Relaxed structures from a DFT study of interstitial H near the interface of amorphous HfO2 on amorphous SiO2

They can include metastable forms and reference structures, such as a clean host or a free molecule. Learned potentials proposed many of the starting structures, and made any amorphous part.

A periodic cell (HHf40O150Si35, net moment 1 μB), relaxed in HSE06:
226
Lattice="11 0 0 0 11 0 0 0 24.3671" pbc="T T T"
O 6.916 3.672 0.071
Hf 7.983 7.348 0.134
Si 7.893 2.372 0.162
Hf 3.256 10.808 0.167
O 0.671 8.781 0.509
O 1.149 3.24 0.576
O 6.948 1.261 0.936
Hf 4.278 7.655 0.854
O 9.23 2.809 1.013
Hf 10.524 4.626 1.11
O 1.605 0.284 1.212
O 6.197 8.033 1.22
O 8.695 5.806 1.439
O 8.955 8.698 1.41
Hf 10.775 10.448 1.36
Hf 7.21 10.077 1.484
O 3.925 0.923 1.842
O 3.359 9.28 1.874
O 8.952 0.147 1.975
Hf 2.156 2.09 2.079
O 0.638 5.833 2.274
O 3.434 6.736 2.448
O 4.137 3.412 2.504
Hf 5.617 1.984 2.644
O 0.124 1.38 2.816
O 5.783 10.811 2.908
O 7.35 3.028 2.952
O 0.198 9.155 2.959
Hf 9.211 1.89 3.077
O 9.805 4.115 3.182
Hf 7.883 4.99 3.194
Hf 1.653 7.677 3.208
O 7.53 9.208 3.339
Hf 9.321 8.339 3.418
O 1.5 3.404 3.51
Hf 3.71 10.463 3.471
Hf 4.047 5.132 3.634
O 5.992 5.559 3.585
O 2.475 0.962 3.885
Hf 0.392 5.002 4.257
O 8.37 6.707 4.267
O 8.192 0.631 4.385
O 10.965 7.137 4.366
O 2.773 8.762 4.468
O 5.378 1.7 4.591
O 2.218 5.951 4.576
Hf 6.649 10.202 4.853
Hf 1.135 1.918 5.044
O 10.034 2.32 5.104
O 4.651 10.244 5.223
O 3.929 3.923 5.287
O 9.343 9.116 5.332
O 7.655 4.484 5.372
O 4.52 6.354 5.528
O 6.165 8.25 5.452
Hf 6.615 6.301 5.726
O 0.311 0.159 5.763
O 1.332 3.861 5.868
O 10.218 5.308 5.915
Hf 9.225 0.323 6.113
Hf 4.176 8.438 6.133
Hf 9.958 7.341 6.194
Hf 4.54 2.247 6.317
Hf 9.103 3.636 6.46
O 2.526 1.632 6.567
Hf 2.913 5.247 6.562
O 7.326 10.704 6.692
O 8.179 6.884 7.01
O 0.539 8.155 7.102
O 8.479 1.868 7.174
Hf 0.828 10.17 7.39
O 6.026 2.936 7.527
O 3.38 7.045 7.516
O 2.774 9.703 7.494
O 4.951 0.646 7.584
O 0.199 3.184 7.572
O 1.325 5.681 7.804
O 3.542 3.735 7.889
O 6.041 5.85 7.919
O 5.164 8.871 7.857
O 9.834 10.42 7.881
Hf 6.857 1.054 8.266
O 8.992 4.377 8.312
Hf 1.999 2.28 8.485
Hf 1.811 7.559 8.713
O 0.887 0.634 8.795
Hf 7.941 6.101 8.904
Hf 10.97 4.733 9.017
Hf 4.169 10.387 9.002
Hf 5.256 4.033 9.222
O 9.955 6.606 9.154
Hf 5.063 7.447 9.268
O 3.405 1.32 9.55
O 0.559 9.038 9.595
O 6.257 10.475 9.575
O 8.535 1.197 9.686
O 7.071 7.679 9.74
O 3.341 8.498 9.714
O 4.167 5.779 9.832
Hf 10.189 10.968 9.908
O 6.121 2.27 10
O 1.346 3.497 9.961
O 7.035 4.671 10.095
O 1.281 6.316 10.273
Hf 8.079 2.952 10.636
O 9.92 3.859 10.699
Hf 10.539 7.669 10.841
O 9.234 9.336 10.775
O 4.069 3.688 10.984
Hf 7.186 9.377 11.004
O 4.121 10.652 11.245
O 10.803 1.136 11.324
O 5.249 8.388 11.292
Hf 4.116 1.746 11.506
Hf 2.889 5.381 11.476
O 8.987 6.628 11.686
Hf 0.393 2.979 11.844
Si 4.287 9.361 12.212
O 7.348 10.898 12.218
O 2.35 1.657 12.473
O 7.894 2.459 12.476
O 1.748 4.28 12.481
O 0.578 7.353 12.473
O 5.463 1.621 12.913
O 2.869 9.02 12.91
O 3.714 6.3 13.035
O 7.372 8.123 12.954
Si 7.019 1.221 13.08
H 10.407 4.116 13.086
Si 8.473 6.895 13.179
O 5.279 9.634 13.491
Si 1.707 1.336 13.942
O 0.448 2.393 13.971
O 7.828 5.637 13.959
Si 0.196 7.103 14.02
O 1.262 10.785 14.033
O 9.622 7.523 14.123
Si 6.343 8.627 14.161
Si 2.062 9.388 14.286
O 0.351 5.594 14.541
Si 4.401 6.203 14.482
O 7.433 0.957 14.62
Si 10.905 3.979 14.621
O 5.632 7.273 14.623
O 4.867 4.656 14.676
O 1.089 8.212 14.794
O 9.336 3.76 15.04
O 2.76 1.698 15.072
O 7.272 9.38 15.231
Si 8.2 4.836 15.34
O 3.122 9.634 15.47
Si 7.759 10.858 15.736
O 3.558 6.553 15.842
Si 5.371 3.932 16.044
O 6.965 4.037 15.989
O 0.596 3.747 16.104
O 4.919 2.399 16.224
O 9.311 10.935 16.196
O 8.709 5.921 16.439
Si 3.432 1.867 16.526
O 0.439 1.256 17.024
Si 3.412 9.924 17.017
O 6.937 0.144 17.089
O 3.384 0.487 17.323
Si 0.949 2.794 17.328
O 4.668 4.678 17.3
Si 4.167 6.21 17.317
O 4.919 9.508 17.346
Si 10.051 0.562 17.497
O 2.554 2.843 17.456
O 5.527 7.011 17.635
Si 8.952 5.789 18.023
O 2.43 9.117 17.997
Si 6.172 10.162 18.094
O 9.191 1.714 18.259
O 8.931 4.252 18.459
O 3.088 6.584 18.451
O 10.287 6.574 18.472
O 7.04 8.891 18.59
O 10.276 10.423 18.622
O 0.293 3.209 18.754
Si 6.518 7.379 18.839
O 7.773 6.424 18.881
Si 9.716 3.014 19.075
Si 2.575 7.972 19.123
O 5.82 0.044 19.397
O 1.165 7.746 19.799
Si 10.655 7.244 19.892
Si 9.76 10.142 20.131
O 5.831 7.157 20.277
O 3.598 8.466 20.295
O 9.771 8.54 20.306
O 8.272 10.696 20.404
Si 6.832 0.388 20.599
O 6.994 1.98 20.74
O 9.445 2.869 20.668
O 10.486 6.142 21.075
Si 4.597 7.572 21.207
O 10.735 10.91 21.18
Si 8.115 2.786 21.58
O 3.757 6.29 21.71
O 7.568 4.255 21.95
O 6.146 10.843 21.95
O 5.264 8.408 22.447
Si 0.308 0.362 22.612
O 0.876 1.897 22.573
Si 10.618 6.569 22.634
O 0.958 7.532 22.618
O 5.04 4.246 22.713
O 2.45 4.141 22.785
Si 3.722 5.169 22.889
O 1.615 10.319 22.899
O 8.343 2.009 23.003
Si 6.052 9.695 23.045
O 9.343 7.392 23.117
Si 6.543 4.615 23.155
Si 1.876 2.8 23.49
Si 1.483 8.736 23.518
O 6.697 6.134 23.592
O 10.752 5.329 23.672
O 3.074 8.695 23.849
O 7.452 9.345 23.772
O 10.356 0.092 23.857
O 3.042 1.794 23.997
O 3.793 5.975 24.276
O 5.22 10.266 24.331

A periodic cell (Hf40O150Si35), relaxed in r2SCAN:
225
Lattice="11 0 0 0 11 0 0 0 24.3671" pbc="T T T"
O 6.943 3.677 0.124
Si 7.899 2.357 0.204
Hf 8.003 7.336 0.153
Hf 3.269 10.803 0.157
O 1.154 3.234 0.537
O 0.688 8.771 0.524
Hf 4.295 7.662 0.829
O 6.941 1.25 0.966
O 9.252 2.784 1.031
Hf 10.57 4.617 1.136
O 1.61 0.29 1.193
O 6.217 8.03 1.221
O 8.977 8.695 1.411
Hf 10.78 10.451 1.377
O 8.709 5.807 1.454
Hf 7.215 10.069 1.492
O 3.957 0.918 1.809
O 3.364 9.284 1.853
O 8.953 0.144 1.982
Hf 2.194 2.103 2.033
O 0.659 5.871 2.244
O 3.469 6.747 2.423
O 4.162 3.41 2.485
Hf 5.633 1.977 2.663
O 0.127 1.355 2.837
O 5.783 10.794 2.915
O 7.361 3.034 2.964
O 0.203 9.166 2.973
Hf 9.219 1.891 3.091
O 9.826 4.123 3.196
Hf 7.914 4.988 3.216
Hf 1.653 7.666 3.172
O 7.533 9.187 3.34
O 1.475 3.436 3.36
Hf 9.336 8.334 3.424
Hf 3.707 10.462 3.465
Hf 4.067 5.142 3.612
O 6.016 5.566 3.589
O 2.512 1.002 3.857
Hf 0.427 4.999 4.29
O 8.387 6.703 4.311
O 8.179 0.626 4.38
O 10.962 7.127 4.372
O 2.766 8.769 4.449
O 2.237 5.994 4.524
O 5.409 1.69 4.614
Hf 6.644 10.182 4.857
Hf 1.144 1.988 4.979
O 10.024 2.33 5.122
O 4.647 10.237 5.219
O 3.984 3.924 5.26
O 9.339 9.13 5.333
O 7.668 4.467 5.413
O 6.167 8.233 5.449
O 4.515 6.346 5.515
O 0.317 0.196 5.735
Hf 6.594 6.274 5.724
O 1.377 3.893 5.752
O 10.221 5.299 5.979
Hf 9.227 0.333 6.089
Hf 4.159 8.417 6.107
Hf 9.914 7.318 6.194
Hf 4.54 2.26 6.319
O 2.523 1.643 6.525
Hf 9.121 3.62 6.527
Hf 2.856 5.2 6.511
O 7.316 10.681 6.704
O 8.135 6.876 7.033
O 0.512 8.126 7.096
O 8.435 1.848 7.162
Hf 0.821 10.146 7.317
O 2.768 9.724 7.439
O 3.309 7.044 7.462
O 4.937 0.629 7.561
O 6.01 2.927 7.588
O 0.051 3.079 7.815
O 1.301 5.618 7.834
O 3.513 3.728 7.867
O 5.984 5.835 7.949
O 5.135 8.858 7.851
O 9.823 10.411 7.858
Hf 6.837 1.019 8.243
Hf 1.905 2.268 8.389
O 8.89 4.325 8.413
Hf 1.775 7.519 8.693
O 0.921 0.552 8.775
Hf 7.888 6.095 8.92
Hf 10.936 4.683 9.027
Hf 4.1 10.404 8.969
O 9.912 6.583 9.14
Hf 5.183 4.059 9.227
Hf 5.012 7.458 9.271
O 3.364 1.345 9.517
O 0.512 9.011 9.598
O 6.219 10.472 9.576
O 8.507 1.194 9.693
O 3.288 8.516 9.69
O 4.06 5.802 9.811
O 7.021 7.672 9.769
Hf 10.182 10.915 9.861
O 1.433 3.509 9.975
O 6.012 2.261 10.084
O 6.959 4.675 10.136
O 1.24 6.327 10.278
Hf 8.06 2.975 10.597
O 9.943 3.823 10.817
Hf 10.517 7.642 10.814
O 9.193 9.316 10.753
Hf 7.149 9.386 10.99
O 4.007 3.742 11.053
O 4.091 10.68 11.243
O 10.85 1.048 11.314
O 5.198 8.395 11.311
Hf 4.218 1.776 11.415
Hf 2.812 5.396 11.487
Hf 0.513 2.889 11.671
O 8.951 6.607 11.679
Si 4.252 9.395 12.217
O 7.332 10.893 12.234
O 7.876 2.472 12.442
O 1.477 4.444 12.45
O 2.379 1.776 12.463
O 0.56 7.338 12.47
O 5.452 1.623 12.941
O 2.814 9.075 12.899
O 7.354 8.14 12.97
Si 7.016 1.235 13.072
O 3.673 6.28 13.067
Si 8.432 6.892 13.162
O 5.246 9.66 13.507
Si 1.763 1.472 13.94
O 7.725 5.661 13.946
O 0.53 2.63 13.995
Si 0.205 7.104 14.014
O 9.61 7.416 14.147
O 1.28 10.927 14.059
Si 6.325 8.665 14.173
Si 2.018 9.471 14.271
Si 4.402 6.203 14.495
O 7.478 1.003 14.615
O 0.464 5.578 14.562
O 9.451 3.868 14.678
O 4.941 4.671 14.689
O 5.593 7.322 14.666
O 1.026 8.29 14.768
Si 0.047 4.027 14.867
O 2.783 1.848 15.097
Si 8.252 4.807 15.228
O 7.294 9.424 15.22
O 3.095 9.667 15.447
Si 7.827 10.896 15.717
O 7.08 3.936 15.913
O 3.517 6.484 15.852
Si 5.471 3.931 16.039
O 9.398 10.984 16.15
O 4.969 2.413 16.277
O 0.46 3.788 16.395
O 8.875 5.767 16.378
Si 3.468 1.906 16.558
Si 3.462 9.942 16.979
O 7.084 0.192 17.119
O 0.512 1.244 17.104
O 5.02 9.648 17.169
O 3.339 0.506 17.313
O 4.835 4.728 17.308
Si 4.133 6.189 17.335
Si 10.085 0.556 17.51
Si 0.999 2.757 17.517
O 2.602 2.899 17.503
O 5.353 7.168 17.706
Si 8.98 5.75 17.989
O 2.569 9.054 17.971
Si 6.236 10.201 18.049
O 9.244 1.728 18.271
O 3.001 6.467 18.457
O 10.246 6.624 18.469
O 7.061 8.897 18.549
O 9.032 4.255 18.552
O 7.663 6.351 18.641
O 10.255 10.388 18.613
Si 6.496 7.401 18.809
O 0.366 3.116 18.958
Si 2.601 7.912 19.116
Si 9.756 2.982 19.174
O 5.815 0.049 19.357
O 1.158 7.802 19.767
Si 10.657 7.261 19.898
Si 9.739 10.133 20.136
O 5.942 7.165 20.304
O 3.653 8.385 20.269
O 9.743 8.532 20.329
O 8.251 10.701 20.383
Si 6.804 0.378 20.591
O 9.429 2.807 20.742
O 6.957 1.97 20.758
O 10.511 6.135 21.062
Si 4.661 7.526 21.212
O 10.714 10.911 21.171
Si 8.078 2.753 21.628
O 3.827 6.226 21.674
O 6.11 10.795 21.921
O 7.562 4.237 21.986
O 0.865 1.885 22.547
O 5.279 8.364 22.474
Si 0.294 0.351 22.612
Si 10.626 6.548 22.638
O 0.965 7.518 22.616
O 2.449 4.129 22.741
O 5.044 4.2 22.778
Si 3.729 5.141 22.889
O 1.601 10.307 22.883
O 8.299 1.961 23.037
Si 6.066 9.669 23.049
O 9.341 7.371 23.106
Si 6.546 4.604 23.206
Si 1.873 2.79 23.455
Si 1.486 8.728 23.52
O 6.688 6.133 23.613
O 10.756 5.306 23.672
O 3.084 8.699 23.822
O 7.478 9.344 23.763
O 10.345 0.081 23.861
O 3.049 1.788 23.963
O 3.764 5.984 24.255
O 5.235 10.245 24.334

A periodic cell (HHf80O300Si70, charge +1), relaxed in HSE06:
451
Lattice="11 11 0 -11 11 0 0 0 24.3671" pbc="T T T"
Hf -2.983 7.369 0.144
O -3.973 14.685 0.084
O 6.997 14.688 0.064
Hf -2.973 18.351 0.129
Hf -7.751 10.764 0.232
Hf 3.346 10.785 0.212
Si -3.021 13.367 0.179
Si 7.971 13.39 0.182
O 0.739 19.679 0.435
O 1.159 3.274 0.559
O 0.827 8.783 0.604
O 1.198 14.278 0.562
Hf -6.691 7.625 0.881
Hf 4.334 7.609 0.893
O -3.992 12.255 0.922
O 7.029 12.272 0.948
O -1.709 2.828 1.061
Hf -0.419 4.659 1.138
O -1.704 13.8 1.063
Hf -0.409 15.626 1.134
O -4.783 8.025 1.22
O 6.251 8.038 1.205
Hf -0.236 21.284 1.228
O -9.463 11.263 1.258
O 1.693 11.285 1.294
O -2.006 8.705 1.417
Hf -0.146 10.469 1.421
O -1.971 19.721 1.381
O -2.288 5.833 1.485
Hf -3.746 10.088 1.491
Hf 7.268 10.101 1.468
O -2.281 16.826 1.459
O -7.63 9.278 1.867
O 3.507 9.315 1.853
O 9.061 11.156 1.95
O -7.073 11.887 1.872
O 4.024 11.927 1.855
O -2 11.145 1.984
Hf 2.268 13.134 2.049
Hf -8.821 13.105 2.075
O 0.651 5.899 2.284
O 0.649 16.87 2.281
O 3.438 6.727 2.468
O -6.812 14.383 2.498
O 4.171 14.407 2.526
O 3.452 17.716 2.465
Hf -5.362 12.953 2.673
Hf 5.669 12.983 2.698
O -5.201 10.796 2.914
O 5.857 10.825 2.925
O 0.143 12.359 2.88
O 0.212 20.101 2.92
O 0.211 1.563 2.996
O 0.19 9.153 3.007
O -3.639 14.01 2.953
O 7.398 14.034 2.981
Hf -1.737 1.9 3.084
Hf -1.77 12.888 3.093
O -1.161 4.148 3.222
Hf -3.081 4.987 3.218
Hf 1.627 7.654 3.213
O -1.194 15.128 3.204
Hf -3.112 15.964 3.172
Hf 1.646 18.628 3.216
O -3.47 9.17 3.327
O 7.566 9.177 3.29
O 1.633 3.549 3.412
Hf -1.673 8.316 3.419
O 1.488 14.449 3.39
Hf -1.652 19.302 3.413
Hf -7.31 10.461 3.496
Hf 3.741 10.487 3.481
Hf 3.986 5.075 3.646
O -4.997 5.533 3.633
O -5.032 16.508 3.596
Hf 4.036 16.119 3.675
O -8.466 12.018 3.931
O 2.56 12.045 3.899
Hf 0.414 5.012 4.319
O -2.647 6.696 4.332
Hf 0.388 15.989 4.306
O -2.666 17.678 4.279
O -0.073 7.124 4.403
O 2.764 8.797 4.439
O -2.831 11.613 4.366
O 8.221 11.61 4.353
O -0.074 18.112 4.401
O -8.252 8.763 4.466
O 2.206 6.02 4.601
O -5.629 12.691 4.622
O 5.372 12.715 4.628
O 2.202 16.98 4.574
Hf -4.355 10.148 4.847
Hf 6.69 10.139 4.837
Hf 1.118 2.006 4.996
Hf 1.13 12.989 4.974
O -0.997 13.334 5.146
O -1.001 2.355 5.194
O -6.345 10.199 5.216
O 4.696 10.203 5.199
O -1.697 9.11 5.325
O -7.079 14.914 5.329
O 3.894 14.908 5.316
O -1.697 20.09 5.312
O -3.348 4.458 5.434
O 6.164 8.212 5.424
O -3.356 15.438 5.4
O -4.859 8.214 5.453
O 4.504 6.322 5.556
Hf -4.433 17.261 5.623
O 4.495 17.313 5.562
Hf -4.436 6.27 5.684
O 0.291 11.185 5.663
O 1.299 3.897 5.82
O -10.702 11.205 5.75
O 1.284 14.887 5.802
O -0.798 5.316 6.02
O -0.817 16.298 5.995
Hf -6.881 8.39 6.126
Hf 4.14 8.398 6.106
Hf -1.791 11.347 6.069
Hf 9.212 11.388 6.094
Hf -1.143 7.323 6.217
Hf -1.145 18.304 6.212
Hf -6.516 13.215 6.326
Hf 4.461 13.225 6.332
Hf -1.925 14.631 6.534
Hf -1.916 3.658 6.557
Hf 2.791 5.185 6.57
O -8.537 12.664 6.62
O 2.437 12.653 6.605
Hf 2.76 16.168 6.569
O -3.687 10.661 6.694
O 7.313 10.697 6.681
O -2.94 17.788 7.03
O -2.924 6.809 7.057
O 0.485 8.084 7.13
O 0.465 19.065 7.13
Hf 0.855 10.124 7.205
O -2.601 12.842 7.15
O 8.386 12.877 7.168
O 2.793 9.713 7.34
Hf 0.804 21.103 7.305
O -8.242 9.723 7.375
O 3.178 18.028 7.448
O 3.21 7.037 7.462
O -6.097 11.582 7.539
O 4.9 11.589 7.531
O -5.051 13.892 7.594
O 5.924 13.909 7.587
O -1.154 10.346 7.766
O 9.794 10.38 7.807
O 3.455 3.719 7.947
O -5.919 8.77 7.886
O 5.109 8.789 7.866
O 3.437 14.707 7.928
O 0.069 3.073 8.042
O 1.288 5.551 8.005
O 0.044 14.054 8.015
O 1.263 16.538 8.006
O -5.137 5.793 8.073
O -5.15 16.781 8.095
Hf -4.205 11.972 8.225
Hf 6.778 12.012 8.227
O -2.155 15.288 8.433
Hf 1.882 2.268 8.472
O -2.147 4.292 8.476
Hf 1.856 13.266 8.496
O 0.943 11.46 8.695
Hf 1.697 7.461 8.766
O -10.107 11.512 8.762
Hf 1.697 18.438 8.778
Hf -3.181 6.059 8.948
Hf -6.961 10.34 8.94
Hf 4.038 10.368 8.936
Hf -3.182 17.044 8.926
Hf -0.134 4.678 9.211
O -1.167 6.537 9.239
Hf -5.831 15.016 9.216
Hf 5.132 15.028 9.234
Hf -0.154 15.651 9.208
O -1.189 17.523 9.238
Hf -6.072 7.382 9.32
Hf 4.95 7.411 9.284
O -7.655 12.277 9.515
O 3.363 12.305 9.51
O 0.451 8.95 9.631
O -4.892 10.456 9.589
O 6.113 10.474 9.583
O -2.555 12.106 9.65
O 0.449 19.982 9.558
O -7.788 8.492 9.669
O 3.219 8.504 9.65
Hf -0.856 10.797 9.741
O 8.454 12.164 9.654
O -4.043 7.631 9.78
O 6.967 7.627 9.782
Hf 10.103 10.878 9.779
O 3.876 5.809 9.93
O 3.842 16.794 9.923
O 6.005 13.236 10.046
O -5.02 13.201 10.061
O -4.097 4.649 10.178
O -4.068 15.609 10.166
O 1.427 3.582 10.328
O 1.415 14.575 10.267
O 1.121 6.272 10.455
O 1.101 17.309 10.48
O 9.085 9.31 10.645
Hf -2.993 13.886 10.591
Hf 7.99 13.938 10.584
O -1.894 9.276 10.691
O -1.117 3.734 10.877
Hf -0.565 7.659 10.905
O -1.151 14.721 10.868
Hf -0.572 18.711 10.862
Hf -3.915 9.358 10.981
Hf 7.07 9.377 10.979
O -6.977 14.644 10.993
O 4.008 14.651 11.01
O -0.151 11.956 11.12
O 3.916 10.602 11.248
O -0.25 0.951 11.29
O -5.848 8.349 11.275
O 5.146 8.353 11.269
O -7.097 10.594 11.293
Hf 2.705 5.138 11.366
Hf -6.747 12.674 11.36
Hf 4.193 12.685 11.406
Hf 2.625 16.095 11.442
O -2.054 6.599 11.82
Hf 0.317 2.704 11.851
Hf 0.295 13.667 11.873
O -1.997 17.679 11.886
Si -6.792 9.298 12.205
Si 4.191 9.316 12.182
O -3.673 10.873 12.181
O 7.367 10.896 12.177
O -8.621 12.929 12.379
O 2.38 12.889 12.368
O -3.143 13.414 12.449
O 7.889 13.444 12.444
O 0.368 18.974 12.546
O 0.401 7.637 12.603
O -3.733 8.159 12.942
O -5.565 12.56 12.915
O 5.46 12.581 12.897
O 1.065 15.4 12.936
O 3.475 5.92 13.008
O 7.264 8.221 12.961
O -8.031 8.652 13.025
O 2.91 8.725 12.962
Si 7.018 12.203 13.045
O 3.511 16.889 13.027
Si -4.002 12.173 13.064
O 0.841 4.146 13.226
Si -2.625 6.971 13.259
Si -2.581 18.093 13.305
O -5.774 9.702 13.434
O 5.216 9.748 13.397
Si 1.779 12.391 13.829
O 0.304 13.007 13.763
O 0.369 1.697 13.891
O 1.695 10.805 13.852
Si -8.989 12.392 13.862
O -8.833 10.841 14.02
O -3.297 5.744 14.062
Si -4.802 8.622 14.13
Si 6.185 8.698 14.135
Si 0.075 18.665 14.088
H -0.215 1.018 14.248
Si 0.04 7.487 14.155
O -1.564 7.703 14.244
O -1.32 15.228 14.203
O -3.263 16.909 14.153
Si 2.2 9.364 14.291
O -1.525 18.85 14.282
Si 4.329 6.079 14.369
O -5.586 7.253 14.401
O 5.361 7.352 14.433
Si -8.62 9.302 14.396
Si 0.275 15.619 14.382
Si 4.338 17.019 14.4
O -1.429 4.058 14.642
O -3.569 11.896 14.592
O 7.469 11.944 14.582
O -5.902 15.662 14.571
O 0.464 17.203 14.607
Si 0.153 4.494 14.671
O 5.003 15.56 14.673
O 0.359 6.073 14.84
O 0.944 8.575 14.91
O 0.977 19.716 14.913
O 2.76 12.95 14.955
O -8.173 13.193 14.955
Si -2.553 15.801 15.103
Si -2.727 4.811 15.269
O -3.906 9.333 15.266
O 7.115 9.414 15.255
O 3.289 9.468 15.463
O -7.59 9.225 15.628
O 3.465 6.301 15.739
Si -3.368 10.814 15.749
Si 7.783 10.856 15.71
O -3.734 14.85 15.698
O 0.728 14.938 15.772
O 3.536 17.345 15.787
O 7.124 14.835 15.875
Si -5.342 14.96 15.923
O 0.718 3.817 16.019
O 9.386 10.974 16.078
Si 5.504 14.858 16.053
O -5.957 13.491 16.221
O -1.845 10.895 16.308
O 4.88 13.383 16.329
Si -7.473 12.998 16.408
O -1.818 16.449 16.382
O -2.202 5.768 16.461
Si 3.326 12.936 16.465
O 0.223 12.5 16.803
O 0.469 1.333 16.923
O -7.646 11.488 16.891
Si 3.406 9.957 16.987
O -4.292 11.19 17.011
Si -7.589 9.906 17.09
O 7.143 11.215 17.136
O 3.02 11.505 17.125
Si 0.837 13.998 17.078
Si 4.155 6.174 17.208
O -5.904 15.846 17.176
Si 4.288 17.228 17.229
Si 1.025 2.848 17.266
O 4.949 9.925 17.332
O 4.922 15.731 17.301
O 2.634 2.857 17.447
O -5.386 7.148 17.395
Si 10.095 11.602 17.423
O 2.429 13.939 17.363
Si -1.031 11.7 17.461
O 5.172 7.377 17.566
O -6.222 9.598 17.834
O 2.549 9 17.945
Si -2.129 16.734 17.932
O -8.691 9.216 18.044
O -3.489 17.534 18.024
Si -2.033 5.777 18.06
Si 6.236 10.35 18.132
O -1.729 1.764 18.211
Si -4.828 10.271 18.202
O -1.915 12.842 18.225
O 3.021 6.366 18.349
O 0.08 14.529 18.417
O 3.241 17.692 18.362
O -0.689 6.555 18.486
O -3.887 8.996 18.526
O 10.327 10.455 18.536
O -0.931 17.613 18.519
O -2.091 4.275 18.608
Si 6.392 7.473 18.619
O 6.949 8.986 18.625
O -0.596 10.668 18.632
O 0.337 3.294 18.659
Si -4.472 7.489 18.686
O -3.241 6.504 18.785
O -2.363 15.371 18.752
Si 2.665 7.814 19.038
Si -1.376 14.141 19.041
Si -1.212 3.037 19.081
Si 2.565 18.985 19.084
O 5.929 11.251 19.418
O -5.02 11.196 19.488
O 1.165 18.541 19.661
O 1.272 7.667 19.776
Si -0.266 7.264 19.875
Si -0.374 18.224 19.889
O 5.98 7.003 20.118
O -5.255 7.261 20.07
O 3.755 8.294 20.149
Si -1.091 10.231 20.116
Si 9.863 10.19 20.073
O -1.087 8.624 20.188
O -7.52 8.482 20.34
O -1.133 19.598 20.297
O -2.579 10.762 20.44
O 8.388 10.773 20.354
Si 6.968 11.487 20.62
O -1.385 2.845 20.685
Si -3.994 11.484 20.682
O -1.38 13.895 20.654
O -3.831 13.073 20.792
O 7.145 13.07 20.784
O -0.489 6.212 21.093
Si 4.778 7.477 21.104
Si -6.393 7.628 21.137
O 10.889 10.944 21.083
O -0.556 17.14 21.083
O -0.104 10.899 21.213
Si -2.709 2.834 21.621
Si -2.687 13.851 21.619
O 3.94 6.235 21.7
O 3.873 17.305 21.701
O 6.3 10.897 21.949
O -3.246 4.307 21.985
O -4.692 10.949 22.023
O -3.245 15.313 21.998
O 5.425 8.431 22.263
O -5.654 8.496 22.307
O 1.019 18.502 22.529
O 0.965 1.875 22.572
Si -10.596 11.339 22.557
O 0.996 12.89 22.588
Si -0.345 17.566 22.635
Si -0.353 6.625 22.657
O 1 7.57 22.652
Si 0.433 11.356 22.655
O -5.831 15.193 22.709
O 5.165 15.251 22.654
O 2.565 4.107 22.787
O 2.569 15.136 22.772
Si 3.853 5.123 22.89
O -9.301 10.287 22.885
Si 3.844 16.167 22.864
Si -4.91 9.74 23.033
Si 6.143 9.699 22.983
O 1.741 10.317 22.973
O 8.487 13.044 23.039
O -2.486 13.051 23.033
Si -4.346 4.633 23.139
O -1.617 7.468 23.129
O -1.589 18.425 23.135
Si -4.342 15.614 23.161
Si 1.572 19.678 23.449
Si 1.926 2.803 23.511
Si 1.963 13.824 23.506
O -4.236 6.156 23.568
Si 1.589 8.722 23.577
O -4.251 17.144 23.576
O -0.234 5.383 23.698
O 10.4 11.005 23.745
O -0.208 16.339 23.686
O -7.854 8.636 23.829
O 7.515 9.341 23.765
O -3.538 9.353 23.802
O 3.188 8.637 23.854
O -0.526 11.077 23.892
O -7.96 12.793 24.118
O 3.097 12.832 24.11
O 5.287 10.28 24.248
O 3.902 5.928 24.279
O -5.793 10.282 24.293
O 3.906 16.944 24.27
